Relaxed structures from a DFT study of these cases:
- Mo(C6H6)2 adsorbed on a full inhibitor layer of bis(dimethylamino)dimethylsilane (bound by SiMe2(NMe2)2 → SiC6H17N2* + ½ H2; 2.0 per nm²) on bare Mo(110)
- the reaction Mo(C6H6)2 → C12H11Mo* + H* (by C-H scission) at a full inhibitor layer of bis(dimethylamino)dimethylsilane (bound by SiMe2(NMe2)2 → SiC6H17N2* + ½ H2; 2.0 per nm²) on bare Mo(110)
- the reaction [C6H17N2Si]* + Mo(C6H6)2 → [C6H17N2Si]Mo(C6H6)* + C6H6 at a full inhibitor layer of bis(dimethylamino)dimethylsilane (bound by SiMe2(NMe2)2 → SiC6H17N2* + ½ H2; 2.0 per nm²) on bare Mo(110)
- Mo(C6H6)2 adsorbed on a full inhibitor layer of bis(dimethylamino)dimethylsilane (bound by SiMe2(NMe2)2 → SiC6H17N2* + ½ H2; 2.0 per nm²), less one molecule per cell, on bare Mo(110)
- the reaction Mo(C6H6)2 → C12H11Mo* + H* (by C-H scission) at a full inhibitor layer of bis(dimethylamino)dimethylsilane (bound by SiMe2(NMe2)2 → SiC6H17N2* + ½ H2; 2.0 per nm²), less one molecule per cell, on bare Mo(110)

They can include metastable forms and reference structures, such as a clean host or a free molecule. Learned potentials proposed many of the starting structures, and made any amorphous part.

A slab (C12H34Mo88N4Si2), relaxed in r2SCAN+rVV10 with the first 44 atoms held:
140
Lattice="12.9631 0 0 -6.1003 11.8623 0 0 0 25" pbc="T T F"
Mo 6.482 0 6
Mo 9.15 0.539 6
Mo 11.819 1.078 6
Mo 1.525 1.618 6
Mo 4.194 2.157 6
Mo 6.863 2.696 6
Mo 9.532 3.235 6
Mo -0.762 3.774 6
Mo 1.906 4.314 6
Mo 4.575 4.853 6
Mo 7.244 5.392 6
Mo -3.05 5.931 6
Mo -0.381 6.47 6
Mo 2.288 7.01 6
Mo 4.957 7.549 6
Mo 7.625 8.088 6
Mo -2.669 8.627 6
Mo 0 9.166 6
Mo 2.669 9.706 6
Mo 5.338 10.245 6
Mo -4.957 10.784 6
Mo -2.288 11.323 6
Mo 0 0 8.223
Mo 2.669 0.539 8.223
Mo 5.338 1.078 8.223
Mo 8.007 1.618 8.223
Mo 10.676 2.157 8.223
Mo 0.381 2.696 8.223
Mo 3.05 3.235 8.223
Mo 5.719 3.774 8.223
Mo 8.388 4.314 8.223
Mo -1.906 4.853 8.223
Mo 0.763 5.392 8.223
Mo 3.431 5.931 8.223
Mo 6.1 6.47 8.223
Mo 8.769 7.01 8.223
Mo -1.525 7.549 8.223
Mo 1.144 8.088 8.223
Mo 3.813 8.627 8.223
Mo 6.482 9.166 8.223
Mo -3.813 9.706 8.223
Mo -1.144 10.245 8.223
Mo 1.525 10.784 8.223
Mo 4.194 11.323 8.223
Mo 6.856 2.715 10.424
Mo -0.376 6.466 10.448
Mo 5.357 10.223 10.429
Mo 9.176 0.546 10.465
Mo 11.818 1.069 10.478
Mo 1.532 1.631 10.467
Mo 4.196 2.156 10.463
Mo 9.53 3.233 10.457
Mo -0.778 3.76 10.475
Mo 1.905 4.318 10.461
Mo 4.573 4.855 10.461
Mo 7.249 5.392 10.455
Mo -3.037 5.949 10.474
Mo 2.284 7.011 10.458
Mo 4.943 7.543 10.458
Mo 7.621 8.077 10.457
Mo -2.658 8.631 10.468
Mo 0.002 9.149 10.455
Mo 2.671 9.716 10.466
Mo -4.956 10.795 10.457
Mo -2.279 11.324 10.463
Mo 0.391 11.859 10.467
Mo 2.728 0.552 12.639
Mo 5.369 1.129 12.58
Mo 8.046 1.623 12.579
Mo 0.414 2.692 12.595
Mo 3.072 3.232 12.616
Mo 5.729 3.775 12.589
Mo 8.395 4.298 12.584
Mo -1.907 4.851 12.563
Mo 0.771 5.395 12.595
Mo 3.428 5.927 12.601
Mo 6.086 6.471 12.599
Mo 8.74 6.996 12.61
Mo 1.134 8.091 12.579
Mo 3.802 8.622 12.594
Mo 6.449 9.172 12.578
Mo -3.88 9.688 12.553
Mo -1.175 10.285 12.636
Mo 1.499 10.749 12.642
Mo 4.151 11.341 12.617
Mo 6.839 11.86 12.569
Mo -1.528 7.59 12.743
Mo 10.75 2.207 12.78
C 8.784 0.095 14.33
C -2.687 10.519 14.376
H 8.19 1.073 14.491
H -3.719 10.044 14.523
H 1.986 11.209 14.781
H -2.849 11.541 14.8
H 8.931 7.824 14.964
H 9.637 6.189 15.094
N -1.902 7.759 15.12
N 10.747 2.071 15.17
H 5.989 10.999 15.181
H -0.178 1.463 15.303
H 8.91 3.121 15.437
H -0.45 3.206 15.419
H 10.359 4.126 15.408
C -3.243 7.222 15.447
H 0.648 9.495 15.421
H -0.999 5.892 15.517
H 0.099 7.259 15.634
Si 10.033 0.458 15.67
C -0.843 2.226 15.709
Si -1.826 9.506 15.685
C 9.951 3.175 15.76
C -0.915 6.929 15.854
C 5.297 11.1 16.021
C -0.068 9.924 16.124
H 0.031 11.011 16.075
H 4.85 10.113 16.171
H 7.321 1.234 16.278
H -4.474 10.549 16.276
H -3.439 7.243 16.527
H -0.84 2.162 16.808
H 9.996 3.148 16.857
H -1.092 6.965 16.938
H 5.876 11.358 16.91
H 0.201 9.609 17.134
N -2.75 9.687 17.143
N 9.155 0.639 17.153
C 7.813 1.186 17.249
C -4.153 10.055 17.192
H 8.154 9.185 17.352
H 7.818 2.203 17.667
H 7.194 0.564 17.908
H -4.327 10.754 18.021
H 10.773 0.166 18.42
H -1.263 8.882 18.404
C -2.317 9.155 18.421
C 9.777 0.6 18.463
H -2.89 8.259 18.707
H 9.862 1.606 18.903
H -2.459 9.897 19.217
H 3.077 11.856 19.154

A slab (C24H46Mo89N4Si2), relaxed in r2SCAN+rVV10 with the first 44 atoms held:
165
Lattice="12.9631 0 0 -6.1003 11.8623 0 0 0 25" pbc="T T F"
Mo 6.482 0 6
Mo 9.15 0.539 6
Mo 11.819 1.078 6
Mo 1.525 1.618 6
Mo 4.194 2.157 6
Mo 6.863 2.696 6
Mo 9.532 3.235 6
Mo -0.762 3.774 6
Mo 1.906 4.314 6
Mo 4.575 4.853 6
Mo 7.244 5.392 6
Mo -3.05 5.931 6
Mo -0.381 6.47 6
Mo 2.288 7.01 6
Mo 4.957 7.549 6
Mo 7.625 8.088 6
Mo -2.669 8.627 6
Mo 0 9.166 6
Mo 2.669 9.706 6
Mo 5.338 10.245 6
Mo -4.957 10.784 6
Mo -2.288 11.323 6
Mo 0 0 8.223
Mo 2.669 0.539 8.223
Mo 5.338 1.078 8.223
Mo 8.007 1.618 8.223
Mo 10.676 2.157 8.223
Mo 0.381 2.696 8.223
Mo 3.05 3.235 8.223
Mo 5.719 3.774 8.223
Mo 8.388 4.314 8.223
Mo -1.906 4.853 8.223
Mo 0.763 5.392 8.223
Mo 3.431 5.931 8.223
Mo 6.1 6.47 8.223
Mo 8.769 7.01 8.223
Mo -1.525 7.549 8.223
Mo 1.144 8.088 8.223
Mo 3.813 8.627 8.223
Mo 6.482 9.166 8.223
Mo -3.813 9.706 8.223
Mo -1.144 10.245 8.223
Mo 1.525 10.784 8.223
Mo 4.194 11.323 8.223
Mo 6.876 2.705 10.425
Mo 1.893 4.322 10.436
Mo 7.248 5.373 10.449
Mo 2.26 7.023 10.412
Mo -0.003 9.161 10.449
Mo 5.357 10.238 10.435
Mo 6.5 0.014 10.459
Mo 9.175 0.554 10.479
Mo 11.825 1.069 10.459
Mo 1.546 1.624 10.468
Mo 4.22 2.158 10.454
Mo 9.521 3.222 10.475
Mo -0.786 3.76 10.468
Mo 4.581 4.854 10.471
Mo -3.036 5.933 10.469
Mo -0.4 6.472 10.45
Mo 4.933 7.542 10.473
Mo 7.619 8.076 10.481
Mo -2.67 8.633 10.483
Mo 2.683 9.721 10.459
Mo -4.952 10.786 10.472
Mo -2.294 11.324 10.459
Mo 5.4 1.118 12.539
Mo 1.126 8.095 12.534
Mo 0.352 2.659 12.586
Mo 8.377 4.348 12.597
Mo -1.937 4.849 12.576
Mo 0.767 5.393 12.564
Mo 3.36 5.961 12.613
Mo 8.749 7.027 12.623
Mo 3.816 8.631 12.556
Mo 6.488 9.153 12.606
Mo -1.137 10.296 12.58
Mo 1.572 10.729 12.623
Mo 4.184 11.339 12.609
Mo 6.871 11.834 12.58
Mo 2.69 0.568 12.652
Mo 7.987 1.663 12.657
Mo 3.052 3.187 12.706
Mo 5.691 3.812 12.656
Mo -1.546 7.548 12.708
Mo -3.768 9.698 12.682
Mo 10.733 2.123 12.771
Mo 6.071 6.481 12.804
H 8.132 8.543 13.74
C 1.685 3.334 14.451
C -2.584 10.454 14.503
H -1.479 10.779 14.496
H 0.627 2.997 14.629
C 3.181 10.92 14.591
Mo 4.421 5.1 14.65
H 1.153 5.45 14.68
H 2.108 10.582 14.69
C 2.729 2.367 14.774
C 1.981 4.73 14.849
H 5.813 1.232 14.975
H 2.367 1.356 15.016
C 5.86 6.788 14.96
H 4.08 8.061 15.013
H -3.027 11.361 14.956
N 7.886 1.575 15.054
H 8.519 3.593 15.119
H 0.555 7.175 15.119
H 3.711 10.115 15.117
H -0.076 1.111 15.219
N 10.82 1.6 15.195
N -1.461 7.789 15.244
H 5.718 11.568 15.156
H -1.376 5.686 15.251
H 0.338 8.916 15.256
H 0.648 11.652 15.346
H 6.798 3.336 15.401
H -5.116 10.021 15.407
Si 9.336 0.643 15.523
C 6.685 0.859 15.53
H 7.541 5.539 15.5
C 11.943 0.703 15.592
C 3.819 2.913 15.607
C 7.794 2.938 15.609
H 10.347 3.631 15.606
H -2.979 6.363 15.622
C 4.753 7.444 15.606
C -0.037 7.953 15.61
C -1.907 6.487 15.78
H 4.608 2.233 15.884
H -0.941 3.188 15.874
C 6.668 6.047 15.89
Si -2.423 9.208 15.863
C 10.992 2.843 15.982
C 2.66 4.976 16.099
C 7.862 9.574 16.402
C 3.585 3.995 16.498
H 6.953 8.972 16.509
H 6.515 1.04 16.601
N -3.921 8.74 16.578
H 12.008 0.615 16.684
H 7.967 2.949 16.697
H 2.468 5.863 16.688
H 0.118 7.875 16.695
H -1.675 6.394 16.853
H -0.451 10.395 16.928
C 4.575 7.481 16.999
H 10.801 2.676 17.051
H -5.14 10.384 17.152
C 6.449 6.031 17.265
C -1.413 9.995 17.252
C 9.244 0.361 17.381
H 4.2 4.141 17.381
H 3.76 8.073 17.407
H -2.004 10.832 17.641
H 2.265 11.615 17.61
H 4.012 11.658 17.727
C 5.408 6.766 17.842
H 7.12 5.455 17.896
C -3.884 8.194 17.926
H 9.179 1.271 17.982
H -3.036 7.522 18.061
H 8.167 7.624 18.119
H -1.223 9.321 18.091
H -3.814 8.984 18.691
H 5.265 6.781 18.916
